Relaxed surfaces of TiNbC2 (R-3m)

Miller indices refer to the conventional cell with roughly a = 3.1 Å, c = 15.3 Å. A slab's termination, or an adsorbate's site, needn't be the most stable one. Unless it was free, the lattice is the bulk crystal's, which may come from another functional.

A (10-14) slab with F added as an adsorbate (C16FNb8Ti8), relaxed in r2SCAN with the first 16 atoms held:
33
Lattice="-6.2394 0 0 -3.1197 -6.2287 0 0 0 21.4248" pbc="T T F"
C -6.239 -3.096 6.122
C -3.12 -3.096 6.122
C -6.239 -0.013 6.144
C -3.12 -0.013 6.144
Nb -7.799 -4.68 6.268
Nb -4.68 -4.68 6.268
Ti -4.68 -1.547 6.267
Ti -1.56 -1.547 6.267
C -7.799 -4.698 8.33
C -4.68 -4.698 8.33
C -4.68 -1.519 8.312
C -1.56 -1.519 8.312
Nb -6.239 -3.092 8.397
Nb -3.12 -3.092 8.397
Ti -6.239 -0.012 8.398
Ti -3.12 -0.012 8.398
Ti -7.78 -4.678 10.541
Ti -4.699 -4.678 10.541
Nb -4.661 -1.546 10.545
Nb -1.579 -1.546 10.545
C -6.239 -6.205 10.582
C -3.12 -6.194 10.594
C -6.239 -3.148 10.605
C -3.12 -3.135 10.604
Nb -3.12 -6.212 12.661
Ti -6.239 -3.118 12.654
Ti -3.12 -3.131 12.651
C -7.808 -4.647 12.765
C -4.671 -4.647 12.765
C -4.691 -1.584 12.785
C -1.549 -1.584 12.785
Nb -6.239 -6.22 12.949
F -6.239 -6.209 14.85

A (10-14) slab with F added as an adsorbate (C16FNb8Ti8), relaxed in r2SCAN with the first 16 atoms held:
33
Lattice="-6.2394 0 0 -3.1197 -6.2287 0 0 0 21.4248" pbc="T T F"
C -6.239 -3.096 6.122
C -3.12 -3.096 6.122
C -6.239 -0.013 6.144
C -3.12 -0.013 6.144
Nb -7.799 -4.68 6.268
Nb -4.68 -4.68 6.268
Ti -4.68 -1.547 6.267
Ti -1.56 -1.547 6.267
C -7.799 -4.698 8.33
C -4.68 -4.698 8.33
C -4.68 -1.519 8.312
C -1.56 -1.519 8.312
Nb -6.239 -3.092 8.397
Nb -3.12 -3.092 8.397
Ti -6.239 -0.012 8.398
Ti -3.12 -0.012 8.398
Ti -7.812 -4.641 10.537
Ti -4.667 -4.641 10.537
Nb -4.666 -1.581 10.545
Nb -1.573 -1.581 10.545
C -6.239 -6.198 10.586
C -3.12 -6.192 10.588
C -6.239 -3.142 10.617
C -3.12 -3.135 10.606
Nb -6.239 -6.191 12.657
Nb -3.12 -6.208 12.658
Ti -6.239 -3.111 12.67
C -7.786 -4.655 12.776
C -4.692 -4.655 12.776
C -4.695 -1.541 12.791
C -1.545 -1.541 12.791
Ti -3.12 -3.106 12.987
F -3.12 -3.11 14.783
